Relaxed structures: Pnma BaCu2S2(100) on Fd-3m La2Zr2O7(110)

2 cells of BaCu2S2(100) on 1 of La2Zr2O7(110), with [010] along [1-10]; the film is strained by +4.5% and −4.8% in the plane and +0.5% along its normal. The learned potential PET-MAD placed the film on the substrate, for up to three pairs of terminations. DFT then relaxed up to 6 Å on each side of the interface, with the rest of the substrate held and the rest of the film rigid, and the same atoms of each slab alone.

The interface (20 Ba, 40 Cu, 20 La, 70 O, 40 S and 20 Zr atoms), relaxed in r2SCAN+rVV10:
210
Lattice="7.6252 0 0 0 10.7837 0 0 0 56" pbc="T T F"
O 1.7 8.136 7.102
O 5.925 8.134 7.108
La 3.809 9.623 7.331
Zr 0 9.255 7.428
O 1.493 0.008 7.655
O 6.132 0.007 7.654
O 3.814 0.68 8.976
La 1.927 6.744 9.108
La 5.697 6.744 9.103
O 3.81 8.34 9.142
O 0 2.134 9.197
O 3.813 5.228 9.186
Zr 1.81 1.202 9.271
Zr 5.815 1.199 9.271
O 0 5.549 9.255
O 0.003 8.571 9.261
O 2.254 2.711 10.648
O 5.368 2.712 10.643
O 1.597 10.747 10.794
O 6.027 10.748 10.795
La 7.624 4.053 10.948
Zr 3.811 4.118 10.954
La 3.812 9.314 11.184
Zr 0 9.361 11.174
O 1.597 8.108 11.436
O 6.028 8.105 11.431
O 2.242 5.39 11.458
O 5.381 5.387 11.463
O 3.813 0 12.993
La 1.906 1.348 12.993
La 5.719 1.348 12.993
O 0 2.696 12.993
O 3.813 3.158 12.993
O 0 5.854 12.993
Zr 1.906 6.74 12.993
Zr 5.719 6.74 12.993
O 3.813 7.626 12.993
O 0 10.322 12.993
O 2.233 5.392 14.573
O 5.392 5.392 14.573
O 1.579 8.088 14.573
O 6.046 8.088 14.573
La 0 4.044 14.9
Zr 3.813 4.044 14.9
Zr 0 9.436 14.9
La 3.813 9.436 14.9
O 1.579 0 15.226
O 6.046 0 15.226
O 2.233 2.696 15.226
O 5.392 2.696 15.226
O 3.813 0.462 16.806
Zr 1.906 1.348 16.806
Zr 5.719 1.348 16.806
O 0 2.234 16.806
O 3.813 4.93 16.806
O 0 5.392 16.806
La 1.906 6.74 16.806
La 5.719 6.74 16.806
O 3.813 8.088 16.806
O 0 8.55 16.806
O 1.579 0 18.386
O 6.046 0 18.386
O 2.233 2.696 18.386
O 5.392 2.696 18.386
La 0 4.044 18.712
Zr 3.813 4.044 18.712
Zr 0 9.436 18.712
La 3.813 9.436 18.712
O 2.233 5.392 19.039
O 5.392 5.392 19.039
O 1.579 8.088 19.039
O 6.046 8.088 19.039
O 3.813 0 20.619
La 1.906 1.348 20.619
La 5.719 1.348 20.619
O 0 2.696 20.619
O 3.813 3.158 20.619
O 0 5.854 20.619
Zr 1.906 6.74 20.619
Zr 5.719 6.74 20.619
O 3.813 7.626 20.619
O 0 10.322 20.619
O 2.236 5.384 22.202
O 5.371 5.38 22.197
O 1.569 8.11 22.166
O 6.053 8.121 22.15
Zr 0.013 9.441 22.48
La 3.806 9.42 22.494
Zr 3.801 4.07 22.686
O 1.597 0.005 22.776
O 6.053 0.011 22.797
La 7.609 3.914 22.752
O 2.239 2.71 23.006
O 5.353 2.713 23.064
La 1.872 6.784 24.241
La 5.717 6.8 24.237
O 3.816 0.275 24.314
O 7.575 8.471 24.347
Zr 5.75 1.135 24.414
Zr 1.909 1.168 24.415
O 0.008 1.995 24.386
O 3.771 8.142 24.4
O 3.799 5.083 24.556
O 7.599 5.292 24.665
O 1.399 10.466 25.71
O 6.082 10.514 25.842
Zr 7.555 9.046 26.304
La 3.704 9.455 26.344
O 1.595 7.77 26.373
O 5.861 7.804 26.374
S 3.467 2.011 26.764
Ba 1.527 4.497 26.906
Ba 5.333 4.505 26.908
Cu 1.483 1 27.482
Cu 5.44 1.034 27.525
S 7.281 2.305 27.709
Cu 1.535 7.559 28.384
Cu 5.481 7.589 28.36
S 3.511 6.365 28.743
S 7.313 6.244 28.851
S 1.572 9.906 28.885
S 5.334 9.931 28.959
Cu 7.288 3.975 29.473
Cu 7.287 8.814 29.625
Cu 3.477 4.3 29.728
Cu 3.467 8.707 29.674
S 1.609 3.365 30.434
S 5.344 3.359 30.435
Ba 7.286 0.996 30.885
Ba 3.467 0.958 30.951
Ba 1.55 6.382 31.409
Ba 5.405 6.385 31.401
S 3.469 8.738 32.019
S 7.285 8.776 31.995
Cu 1.567 3.458 32.744
Cu 5.38 3.458 32.744
Cu 1.565 9.572 32.959
Cu 5.378 9.572 32.959
S 3.472 4.731 33.373
S 7.284 4.731 33.373
S 1.563 1.095 33.627
S 5.376 1.095 33.627
Cu 3.471 7.032 34.044
Cu 7.283 7.032 34.044
Cu 3.47 2.366 34.254
Cu 7.282 2.366 34.254
S 1.564 7.89 34.982
S 5.377 7.89 34.982
Ba 3.472 10.232 35.692
Ba 7.284 10.232 35.692
Ba 1.566 4.837 35.923
Ba 5.378 4.837 35.923
S 3.47 2.497 36.633
S 7.283 2.497 36.633
Cu 1.563 7.76 37.358
Cu 5.376 7.76 37.358
Cu 1.565 1.641 37.573
Cu 5.377 1.641 37.573
S 3.47 6.485 37.989
S 7.283 6.485 37.989
S 1.566 10.121 38.241
S 5.379 10.121 38.241
Cu 3.471 4.179 38.658
Cu 7.284 4.179 38.658
Cu 3.472 8.851 38.871
Cu 7.285 8.851 38.871
S 1.565 3.326 39.602
S 5.377 3.326 39.602
Ba 3.47 0.985 40.314
Ba 7.283 0.985 40.314
Ba 1.564 6.379 40.535
Ba 5.377 6.379 40.535
S 3.472 8.719 41.248
S 7.285 8.719 41.248
Cu 1.567 3.458 41.979
Cu 5.38 3.458 41.979
Cu 1.565 9.572 42.194
Cu 5.378 9.572 42.194
S 3.472 4.731 42.608
S 7.284 4.731 42.608
S 1.563 1.095 42.862
S 5.376 1.095 42.862
Cu 3.471 7.032 43.279
Cu 7.283 7.032 43.279
Cu 3.47 2.366 43.489
Cu 7.282 2.366 43.489
S 1.564 7.905 44.145
S 5.377 7.905 44.145
Ba 3.47 10.181 44.759
Ba 7.283 10.181 44.759
Ba 1.564 4.939 45.407
Ba 5.377 4.939 45.407
S 3.47 2.502 45.79
S 7.283 2.502 45.79
Cu 1.564 1.546 46.399
Cu 5.377 1.546 46.399
Cu 1.562 7.865 46.473
Cu 5.374 7.865 46.473
S 3.469 6.915 47.24
S 7.282 6.915 47.24
S 1.565 10.4 47.604
S 5.378 10.4 47.604
Cu 3.472 9.135 47.695
Cu 7.284 9.135 47.695
Cu 3.471 5.099 48.505
Cu 7.283 5.099 48.505
S 1.564 4.061 48.944
S 5.377 4.061 48.944
Ba 3.47 1.827 48.967
Ba 7.283 1.827 48.967

The strained slab of Pnma BaCu2S2(100) alone (20 Ba, 40 Cu and 40 S atoms), relaxed in r2SCAN+rVV10:
100
Lattice="7.6252 0 0 0 10.7837 0 0 0 35.84" pbc="T T F"
S 3.445 1.765 7.14
S 7.257 1.764 7.139
Ba 1.538 3.989 7.06
Ba 5.352 3.989 7.059
Cu 1.539 0.726 7.511
Cu 5.351 0.726 7.511
Cu 1.539 7.471 8.333
Cu 5.349 7.471 8.333
S 3.445 6.211 8.399
S 7.257 6.213 8.401
S 1.537 9.687 8.777
S 5.35 9.687 8.777
Cu 3.444 8.719 9.538
Cu 7.256 8.715 9.537
Cu 3.445 4.275 9.607
Cu 7.257 4.276 9.608
S 1.538 3.344 10.234
S 5.351 3.344 10.234
Ba 3.445 0.895 10.614
Ba 7.257 0.894 10.61
Ba 1.538 6.415 11.259
Ba 5.351 6.415 11.259
S 3.445 8.716 11.882
S 7.257 8.717 11.881
Cu 1.541 3.447 12.549
Cu 5.353 3.447 12.549
Cu 1.538 9.561 12.764
Cu 5.351 9.561 12.764
S 3.445 4.72 13.178
S 7.258 4.72 13.178
S 1.536 1.084 13.432
S 5.349 1.084 13.432
Cu 3.444 7.021 13.849
Cu 7.257 7.021 13.849
Cu 3.443 2.356 14.059
Cu 7.256 2.356 14.059
S 1.538 7.879 14.787
S 5.35 7.879 14.787
Ba 3.445 10.221 15.497
Ba 7.258 10.221 15.497
Ba 1.539 4.826 15.728
Ba 5.352 4.826 15.728
S 3.443 2.486 16.438
S 7.256 2.486 16.438
Cu 1.537 7.749 17.163
Cu 5.35 7.749 17.163
Cu 1.538 1.63 17.378
Cu 5.351 1.63 17.378
S 3.444 6.474 17.794
S 7.256 6.474 17.794
S 1.539 10.11 18.046
S 5.352 10.11 18.046
Cu 3.444 4.168 18.463
Cu 7.257 4.168 18.463
Cu 3.446 8.84 18.676
Cu 7.258 8.84 18.676
S 1.538 3.315 19.407
S 5.351 3.315 19.407
Ba 3.444 0.974 20.119
Ba 7.257 0.974 20.119
Ba 1.538 6.368 20.34
Ba 5.35 6.368 20.34
S 3.446 8.708 21.053
S 7.258 8.708 21.053
Cu 1.541 3.447 21.784
Cu 5.353 3.447 21.784
Cu 1.538 9.561 21.999
Cu 5.351 9.561 21.999
S 3.445 4.72 22.412
S 7.258 4.72 22.412
S 1.536 1.084 22.667
S 5.349 1.084 22.667
Cu 3.444 7.021 23.084
Cu 7.257 7.021 23.084
Cu 3.443 2.356 23.294
Cu 7.256 2.356 23.294
S 1.538 7.894 23.95
S 5.351 7.894 23.95
Ba 3.443 10.17 24.564
Ba 7.256 10.17 24.564
Ba 1.538 4.928 25.212
Ba 5.35 4.928 25.212
S 3.443 2.491 25.595
S 7.256 2.491 25.595
Cu 1.538 1.535 26.204
Cu 5.35 1.535 26.204
Cu 1.535 7.854 26.278
Cu 5.348 7.854 26.278
S 3.442 6.904 27.045
S 7.255 6.904 27.045
S 1.539 10.389 27.409
S 5.352 10.389 27.409
Cu 3.445 9.124 27.5
Cu 7.258 9.124 27.5
Cu 3.444 5.088 28.31
Cu 7.257 5.088 28.31
S 1.538 4.05 28.749
S 5.35 4.05 28.749
Ba 3.444 1.816 28.772
Ba 7.256 1.816 28.772

The interface (20 Ba, 40 Cu, 20 La, 70 O, 40 S and 20 Zr atoms), relaxed in r2SCAN+rVV10:
210
Lattice="7.6252 0 0 0 10.7837 0 0 0 56" pbc="T T F"
O 1.7 8.136 6.895
O 5.925 8.134 6.901
La 3.809 9.623 7.124
Zr 0 9.255 7.221
O 1.493 0.008 7.448
O 6.132 0.007 7.447
O 3.814 0.68 8.769
La 1.927 6.744 8.901
La 5.697 6.744 8.895
O 3.81 8.34 8.934
O 0 2.134 8.989
O 3.813 5.228 8.979
O 0 5.549 9.047
Zr 1.81 1.202 9.064
Zr 5.815 1.199 9.063
O 0.003 8.571 9.054
O 2.254 2.711 10.44
O 5.368 2.712 10.436
O 1.597 10.747 10.586
O 6.027 10.748 10.588
Zr 3.811 4.118 10.747
La 7.624 4.053 10.741
La 3.812 9.314 10.976
Zr 0 9.361 10.967
O 1.597 8.108 11.229
O 6.028 8.105 11.224
O 2.242 5.39 11.251
O 5.381 5.387 11.256
O 3.813 0 12.786
La 1.906 1.348 12.786
La 5.719 1.348 12.786
O 0 2.696 12.786
O 3.813 3.158 12.786
O 0 5.854 12.786
Zr 1.906 6.74 12.786
Zr 5.719 6.74 12.786
O 3.813 7.626 12.786
O 0 10.322 12.786
O 2.233 5.392 14.366
O 5.392 5.392 14.366
O 1.579 8.088 14.366
O 6.046 8.088 14.366
La 0 4.044 14.692
Zr 3.813 4.044 14.692
Zr 0 9.436 14.692
La 3.813 9.436 14.692
O 1.579 0 15.019
O 6.046 0 15.019
O 2.233 2.696 15.019
O 5.392 2.696 15.019
O 3.813 0.462 16.599
Zr 1.906 1.348 16.599
Zr 5.719 1.348 16.599
O 0 2.234 16.599
O 3.813 4.93 16.599
O 0 5.392 16.599
La 1.906 6.74 16.599
La 5.719 6.74 16.599
O 3.813 8.088 16.599
O 0 8.55 16.599
O 1.579 0 18.178
O 6.046 0 18.178
O 2.233 2.696 18.178
O 5.392 2.696 18.178
La 0 4.044 18.505
Zr 3.813 4.044 18.505
Zr 0 9.436 18.505
La 3.813 9.436 18.505
O 2.233 5.392 18.832
O 5.392 5.392 18.832
O 1.579 8.088 18.832
O 6.046 8.088 18.832
O 3.813 0 20.411
La 1.906 1.348 20.411
La 5.719 1.348 20.411
O 0 2.696 20.411
O 3.813 3.158 20.411
O 0 5.854 20.411
Zr 1.906 6.74 20.411
Zr 5.719 6.74 20.411
O 3.813 7.626 20.411
O 0 10.322 20.411
O 2.25 5.407 21.945
O 5.372 5.406 21.943
O 1.57 8.139 21.928
O 6.058 8.143 21.921
La 3.816 9.2 22.202
Zr 0.001 9.359 22.3
Zr 3.811 4.145 22.398
La 7.623 4.173 22.354
O 2.191 2.752 22.668
O 5.432 2.752 22.67
O 1.677 10.77 22.712
O 5.949 10.771 22.711
Zr 1.83 1.368 24.108
Zr 5.794 1.367 24.108
O 7.623 5.639 24.057
O 3.809 5.125 24.199
O 7.624 8.699 24.232
O 3.815 8.231 24.285
O 7.624 2.243 24.357
La 1.96 6.591 24.553
La 5.661 6.581 24.571
O 3.812 1.237 24.783
O 1.471 0.258 25.849
O 6.152 0.257 25.848
La 3.811 9.735 26.019
Zr 7.624 9.467 26.065
O 1.73 8.282 26.348
O 5.895 8.281 26.353
S 1.864 4.616 27.108
S 5.753 4.62 27.112
Ba 7.622 2.194 27.355
Ba 3.809 2.441 27.501
Ba 1.889 7.293 28.674
Ba 5.734 7.297 28.681
S 7.624 9.799 28.769
S 3.811 9.789 28.879
Cu 1.9 0.02 29.246
Cu 5.722 0.019 29.245
Cu 1.841 4.234 29.408
Cu 5.775 4.235 29.412
S 1.905 2.013 30.231
S 5.718 2.012 30.231
S 3.809 5.362 30.334
S 7.623 5.386 30.368
Cu 3.811 3.066 31.02
Cu 7.623 3.054 31.012
Cu 3.809 7.416 31.339
Cu 7.623 7.438 31.366
S 1.908 8.407 31.859
S 5.712 8.406 31.86
Ba 3.81 0.013 32.278
Ba 7.622 0.009 32.293
Ba 1.907 5.226 32.845
Ba 5.713 5.226 32.845
S 3.811 2.919 33.43
S 7.624 2.919 33.43
Cu 1.906 8.181 34.161
Cu 5.719 8.181 34.161
Cu 1.904 2.067 34.376
Cu 5.716 2.067 34.376
S 3.81 6.907 34.789
S 7.623 6.907 34.789
S 1.902 10.543 35.044
S 5.714 10.543 35.044
Cu 3.809 4.606 35.461
Cu 7.622 4.606 35.461
Cu 3.808 9.272 35.671
Cu 7.621 9.272 35.671
S 1.903 3.748 36.399
S 5.715 3.748 36.399
Ba 3.81 1.406 37.109
Ba 7.623 1.406 37.109
Ba 1.905 6.801 37.34
Ba 5.717 6.801 37.34
S 3.809 9.141 38.05
S 7.621 9.141 38.05
Cu 1.902 3.878 38.775
Cu 5.715 3.878 38.775
Cu 1.904 9.997 38.99
Cu 5.716 9.997 38.99
S 3.809 5.153 39.406
S 7.622 5.153 39.406
S 1.905 1.517 39.658
S 5.717 1.517 39.658
Cu 3.81 7.459 40.075
Cu 7.622 7.459 40.075
Cu 3.811 2.787 40.288
Cu 7.623 2.787 40.288
S 1.903 8.312 41.019
S 5.716 8.312 41.019
Ba 3.809 10.653 41.731
Ba 7.622 10.653 41.731
Ba 1.903 5.259 41.952
Ba 5.716 5.259 41.952
S 3.811 2.919 42.664
S 7.624 2.919 42.664
Cu 1.906 8.181 43.396
Cu 5.719 8.181 43.396
Cu 1.904 2.067 43.611
Cu 5.716 2.067 43.611
S 3.81 6.907 44.024
S 7.623 6.907 44.024
S 1.902 10.543 44.279
S 5.714 10.543 44.279
Cu 3.809 4.565 44.649
Cu 7.622 4.565 44.649
Cu 3.808 9.253 44.827
Cu 7.621 9.253 44.827
S 1.903 3.768 45.58
S 5.716 3.768 45.58
Ba 3.809 1.444 46.318
Ba 7.621 1.444 46.318
Ba 1.903 6.756 46.485
Ba 5.716 6.756 46.485
S 3.81 9.181 47.584
S 7.623 9.181 47.584
Cu 1.903 3.979 47.959
Cu 5.716 3.979 47.959
Cu 1.906 10.266 48.224
Cu 5.718 10.266 48.224
S 3.811 5.197 48.666
S 7.624 5.197 48.666
Cu 3.807 7.377 48.836
Cu 7.62 7.377 48.836
S 1.904 1.663 48.898
S 5.716 1.663 48.898
Cu 3.81 2.842 49.139
Cu 7.622 2.842 49.139

The strained slab of Pnma BaCu2S2(100) alone (20 Ba, 40 Cu and 40 S atoms), relaxed in r2SCAN+rVV10:
100
Lattice="7.6252 0 0 0 10.7837 0 0 0 35.84" pbc="T T F"
S 1.902 4.302 6.994
S 5.715 4.302 6.994
Ba 3.809 2.112 7.447
Ba 7.621 2.112 7.446
Ba 1.903 7.126 8.18
Ba 5.716 7.126 8.18
S 3.809 9.617 8.245
S 7.622 9.618 8.24
Cu 1.902 10.524 8.956
Cu 5.716 10.525 8.956
Cu 1.903 4.091 9.285
Cu 5.715 4.091 9.284
S 1.903 1.779 10.048
S 5.716 1.779 10.048
S 3.809 5.318 10.048
S 7.622 5.317 10.048
Cu 3.81 2.969 10.765
Cu 7.623 2.968 10.765
Cu 3.809 7.412 10.944
Cu 7.622 7.412 10.944
S 1.903 8.354 11.522
S 5.716 8.354 11.522
Ba 3.809 10.725 12.04
Ba 7.622 10.725 12.042
Ba 1.904 5.231 12.55
Ba 5.716 5.231 12.55
S 3.811 2.908 13.136
S 7.623 2.908 13.136
Cu 1.906 8.169 13.867
Cu 5.718 8.169 13.867
Cu 1.903 2.055 14.082
Cu 5.716 2.055 14.082
S 3.81 6.896 14.496
S 7.623 6.896 14.496
S 1.902 10.532 14.751
S 5.714 10.532 14.751
Cu 3.809 4.595 15.168
Cu 7.622 4.595 15.168
Cu 3.808 9.26 15.378
Cu 7.621 9.26 15.378
S 1.903 3.737 16.105
S 5.715 3.737 16.105
Ba 3.81 1.395 16.816
Ba 7.623 1.395 16.816
Ba 1.904 6.79 17.047
Ba 5.717 6.79 17.047
S 3.809 9.13 17.756
S 7.621 9.13 17.756
Cu 1.902 3.867 18.481
Cu 5.715 3.867 18.481
Cu 1.903 9.986 18.697
Cu 5.716 9.986 18.697
S 3.809 5.142 19.112
S 7.622 5.142 19.112
S 1.904 1.506 19.364
S 5.717 1.506 19.364
Cu 3.809 7.448 19.782
Cu 7.622 7.448 19.782
Cu 3.811 2.776 19.994
Cu 7.623 2.776 19.994
S 1.903 8.301 20.725
S 5.716 8.301 20.725
Ba 3.809 10.642 21.438
Ba 7.622 10.642 21.438
Ba 1.903 5.248 21.658
Ba 5.715 5.248 21.658
S 3.811 2.908 22.371
S 7.623 2.908 22.371
Cu 1.906 8.169 23.102
Cu 5.718 8.169 23.102
Cu 1.903 2.055 23.317
Cu 5.716 2.055 23.317
S 3.81 6.896 23.731
S 7.623 6.896 23.731
S 1.902 10.532 23.986
S 5.714 10.532 23.986
Cu 3.809 4.554 24.355
Cu 7.622 4.554 24.355
Cu 3.808 9.242 24.533
Cu 7.621 9.242 24.533
S 1.903 3.757 25.286
S 5.716 3.757 25.286
Ba 3.809 1.433 26.024
Ba 7.621 1.433 26.024
Ba 1.903 6.745 26.192
Ba 5.715 6.745 26.192
S 3.81 9.17 27.29
S 7.623 9.17 27.29
Cu 1.903 3.968 27.665
Cu 5.716 3.968 27.665
Cu 1.905 10.255 27.93
Cu 5.718 10.255 27.93
S 3.811 5.186 28.373
S 7.624 5.186 28.373
Cu 3.807 7.366 28.543
Cu 7.619 7.366 28.543
S 1.904 1.651 28.605
S 5.716 1.651 28.605
Cu 3.81 2.831 28.845
Cu 7.622 2.831 28.845

The interface (20 Ba, 40 Cu, 20 La, 70 O, 40 S and 20 Zr atoms), relaxed in r2SCAN+rVV10:
210
Lattice="7.6252 0 0 0 10.7837 0 0 0 56" pbc="T T F"
O 1.7 8.136 6.584
O 5.925 8.134 6.589
La 3.809 9.623 6.812
Zr 0 9.255 6.909
O 1.493 0.008 7.136
O 6.132 0.007 7.135
O 3.814 0.68 8.457
La 1.927 6.744 8.589
La 5.697 6.744 8.584
O 3.81 8.34 8.623
O 0 2.134 8.678
O 3.813 5.228 8.667
O 0 5.549 8.736
O 0.003 8.571 8.742
Zr 1.81 1.202 8.753
Zr 5.815 1.199 8.752
O 2.254 2.711 10.129
O 5.368 2.712 10.125
O 1.597 10.747 10.275
O 6.027 10.748 10.276
Zr 3.811 4.118 10.435
La 7.624 4.053 10.43
La 3.812 9.314 10.665
Zr 0 9.361 10.656
O 2.242 5.39 10.939
O 5.381 5.387 10.944
O 1.597 8.108 10.917
O 6.028 8.105 10.913
O 3.813 0 12.475
La 1.906 1.348 12.475
La 5.719 1.348 12.475
O 0 2.696 12.475
O 3.813 3.158 12.475
O 0 5.854 12.475
Zr 1.906 6.74 12.475
Zr 5.719 6.74 12.475
O 3.813 7.626 12.475
O 0 10.322 12.475
O 2.233 5.392 14.054
O 5.392 5.392 14.054
O 1.579 8.088 14.054
O 6.046 8.088 14.054
La 0 4.044 14.381
Zr 3.813 4.044 14.381
Zr 0 9.436 14.381
La 3.813 9.436 14.381
O 1.579 0 14.708
O 6.046 0 14.708
O 2.233 2.696 14.708
O 5.392 2.696 14.708
O 3.813 0.462 16.287
Zr 1.906 1.348 16.287
Zr 5.719 1.348 16.287
O 0 2.234 16.287
O 3.813 4.93 16.287
O 0 5.392 16.287
La 1.906 6.74 16.287
La 5.719 6.74 16.287
O 3.813 8.088 16.287
O 0 8.55 16.287
O 1.579 0 17.867
O 6.046 0 17.867
O 2.233 2.696 17.867
O 5.392 2.696 17.867
La 0 4.044 18.194
Zr 3.813 4.044 18.194
Zr 0 9.436 18.194
La 3.813 9.436 18.194
O 2.233 5.392 18.52
O 5.392 5.392 18.52
O 1.579 8.088 18.52
O 6.046 8.088 18.52
O 3.813 0 20.1
La 1.906 1.348 20.1
La 5.719 1.348 20.1
O 0 2.696 20.1
O 3.813 3.158 20.1
O 0 5.854 20.1
Zr 1.906 6.74 20.1
Zr 5.719 6.74 20.1
O 3.813 7.626 20.1
O 0 10.322 20.1
O 2.246 5.392 21.642
O 5.378 5.397 21.641
O 1.577 8.108 21.657
O 6.048 8.107 21.666
La 3.81 9.298 21.907
Zr -0.001 9.388 21.988
La 0.011 4.052 22.113
Zr 3.812 4.097 22.117
O 1.638 10.764 22.339
O 5.985 10.772 22.309
O 2.23 2.707 22.399
O 5.42 2.723 22.371
Zr 5.809 1.285 23.814
O 0.005 5.511 23.833
Zr 1.83 1.261 23.852
O 3.812 5.168 23.883
La 1.936 6.696 23.923
La 5.691 6.689 23.915
O 3.813 8.281 23.937
O 0.022 8.542 23.885
O 0.011 2.16 23.961
O 3.83 0.944 24.293
O 6.162 10.638 25.23
O 1.542 10.634 25.317
Zr 0.056 9.302 25.756
La 3.948 9.705 25.771
O 5.941 7.953 26.025
O 1.662 7.927 26.092
Cu 6.877 1.69 27.52
Cu 2.323 7.021 27.509
Cu 6.36 6.995 27.513
Cu 3.065 1.775 27.61
S 1.148 2.919 27.713
S 4.993 2.915 27.666
S 6.938 10.212 28.233
Cu 4.949 5.04 28.44
S 3.061 10.301 28.397
Cu 1.108 5.031 28.478
Cu 5.006 0.695 28.824
Cu 1.136 0.748 28.873
S 3.072 6.04 29.278
S 6.871 6.013 29.354
Ba 1.129 8.522 30.119
Ba 4.953 8.508 30.103
Ba 6.859 3.042 30.391
Ba 3.053 3.056 30.417
S 4.972 0.744 31.185
S 1.144 0.757 31.216
Cu 3.035 6.06 31.88
Cu 6.848 6.057 31.873
Cu 3.061 10.667 32.035
Cu 6.864 10.665 32.054
S 1.134 4.745 32.439
S 4.946 4.745 32.439
S 3.042 8.382 32.692
S 6.854 8.382 32.692
Cu 1.134 2.44 33.109
Cu 4.947 2.44 33.109
Cu 1.135 7.112 33.322
Cu 4.948 7.112 33.322
S 3.041 1.586 34.053
S 6.853 1.586 34.053
Ba 1.134 10.029 34.765
Ba 4.946 10.029 34.765
Ba 3.04 4.64 34.986
Ba 6.853 4.64 34.986
S 1.136 6.979 35.698
S 4.948 6.979 35.698
Cu 3.043 1.718 36.429
Cu 6.856 1.718 36.429
Cu 3.041 7.832 36.644
Cu 6.854 7.832 36.644
S 1.135 2.992 37.058
S 4.948 2.992 37.058
S 3.039 10.139 37.313
S 6.851 10.139 37.313
Cu 1.134 5.293 37.73
Cu 4.947 5.293 37.73
Cu 1.133 0.627 37.94
Cu 4.945 0.627 37.94
S 3.04 6.151 38.668
S 6.853 6.151 38.668
Ba 1.135 8.492 39.378
Ba 4.948 8.492 39.378
Ba 3.042 3.097 39.609
Ba 6.854 3.097 39.609
S 1.133 0.757 40.318
S 4.946 0.757 40.318
Cu 3.039 6.021 41.044
Cu 6.852 6.021 41.044
Cu 3.041 10.685 41.259
Cu 6.853 10.685 41.259
S 1.134 4.745 41.674
S 4.946 4.745 41.674
S 3.042 8.382 41.927
S 6.854 8.382 41.927
Cu 1.134 2.44 42.344
Cu 4.947 2.44 42.344
Cu 1.135 7.112 42.557
Cu 4.948 7.112 42.557
S 3.041 1.586 43.288
S 6.853 1.586 43.288
Ba 1.134 10.029 44
Ba 4.946 10.029 44
Ba 3.04 4.649 44.237
Ba 6.853 4.649 44.237
S 1.135 6.987 44.899
S 4.948 6.987 44.899
Cu 3.041 1.742 45.625
Cu 6.854 1.742 45.625
Cu 3.041 7.652 45.953
Cu 6.854 7.652 45.953
S 1.136 3.039 46.317
S 4.948 3.039 46.317
S 3.039 10.14 46.464
S 6.852 10.14 46.464
Cu 1.133 0.704 47.163
Cu 4.946 0.704 47.163
Cu 1.131 5.282 47.153
Cu 4.944 5.282 47.153
S 3.039 6.223 47.999
S 6.851 6.223 47.999
Ba 1.134 8.664 48.486
Ba 4.947 8.664 48.486
Ba 3.039 2.893 48.851
Ba 6.852 2.893 48.851
S 1.131 0.739 49.471
S 4.944 0.739 49.471

The strained slab of Pnma BaCu2S2(100) alone (20 Ba, 40 Cu and 40 S atoms), relaxed in r2SCAN+rVV10:
100
Lattice="7.6252 0 0 0 10.7837 0 0 0 35.84" pbc="T T F"
Cu 3.067 1.658 6.955
Cu 6.88 1.657 6.955
S 1.161 2.829 7.196
S 4.973 2.829 7.196
Cu 3.067 7.916 7.268
Cu 6.88 7.919 7.263
S 3.067 10.096 7.486
S 6.88 10.098 7.485
Cu 1.161 5.027 7.868
Cu 4.973 5.027 7.868
Cu 1.161 0.545 8.149
Cu 4.973 0.545 8.149
S 3.067 6.087 8.508
S 6.88 6.089 8.499
Ba 1.16 8.523 9.603
Ba 4.975 8.523 9.603
Ba 6.88 3.05 9.749
Ba 3.067 3.049 9.75
S 1.161 0.721 10.539
S 4.974 0.721 10.539
Cu 3.067 6.032 11.276
Cu 6.88 6.031 11.288
Cu 3.067 10.714 11.471
Cu 6.88 10.718 11.473
S 1.16 4.73 11.838
S 4.973 4.73 11.838
S 3.069 8.367 12.091
S 6.881 8.367 12.091
Cu 1.161 2.425 12.508
Cu 4.974 2.425 12.508
Cu 1.162 7.096 12.721
Cu 4.975 7.096 12.721
S 3.067 1.571 13.451
S 6.88 1.571 13.451
Ba 1.161 10.014 14.164
Ba 4.973 10.014 14.164
Ba 3.067 4.625 14.384
Ba 6.88 4.625 14.384
S 1.162 6.964 15.097
S 4.975 6.964 15.097
Cu 3.07 1.703 15.828
Cu 6.883 1.703 15.828
Cu 3.068 7.817 16.043
Cu 6.88 7.817 16.043
S 1.162 2.977 16.457
S 4.974 2.977 16.457
S 3.066 10.124 16.712
S 6.878 10.124 16.712
Cu 1.161 5.278 17.129
Cu 4.973 5.278 17.129
Cu 1.159 0.612 17.339
Cu 4.972 0.612 17.339
S 3.067 6.135 18.067
S 6.879 6.135 18.067
Ba 1.162 8.477 18.777
Ba 4.974 8.477 18.777
Ba 3.069 3.082 19.008
Ba 6.881 3.082 19.008
S 1.16 0.742 19.717
S 4.973 0.742 19.717
Cu 3.066 6.005 20.442
Cu 6.879 6.005 20.442
Cu 3.067 10.67 20.657
Cu 6.88 10.67 20.657
S 1.16 4.73 21.073
S 4.973 4.73 21.073
S 3.069 8.367 21.325
S 6.881 8.367 21.325
Cu 1.161 2.425 21.742
Cu 4.974 2.425 21.742
Cu 1.162 7.096 21.955
Cu 4.975 7.096 21.955
S 3.067 1.571 22.686
S 6.88 1.571 22.686
Ba 1.161 10.014 23.399
Ba 4.973 10.014 23.399
Ba 3.067 4.634 23.636
Ba 6.88 4.634 23.636
S 1.162 6.972 24.298
S 4.975 6.972 24.298
Cu 3.068 1.726 25.024
Cu 6.88 1.726 25.024
Cu 3.068 7.637 25.352
Cu 6.881 7.637 25.352
S 1.162 3.024 25.716
S 4.975 3.024 25.716
S 3.066 10.125 25.862
S 6.878 10.125 25.862
Cu 1.16 0.689 26.562
Cu 4.972 0.689 26.562
Cu 1.158 5.267 26.552
Cu 4.971 5.267 26.552
S 3.066 6.208 27.398
S 6.878 6.208 27.398
Ba 1.161 8.648 27.884
Ba 4.973 8.648 27.884
Ba 3.066 2.878 28.25
Ba 6.879 2.878 28.25
S 1.158 0.724 28.87
S 4.971 0.724 28.87
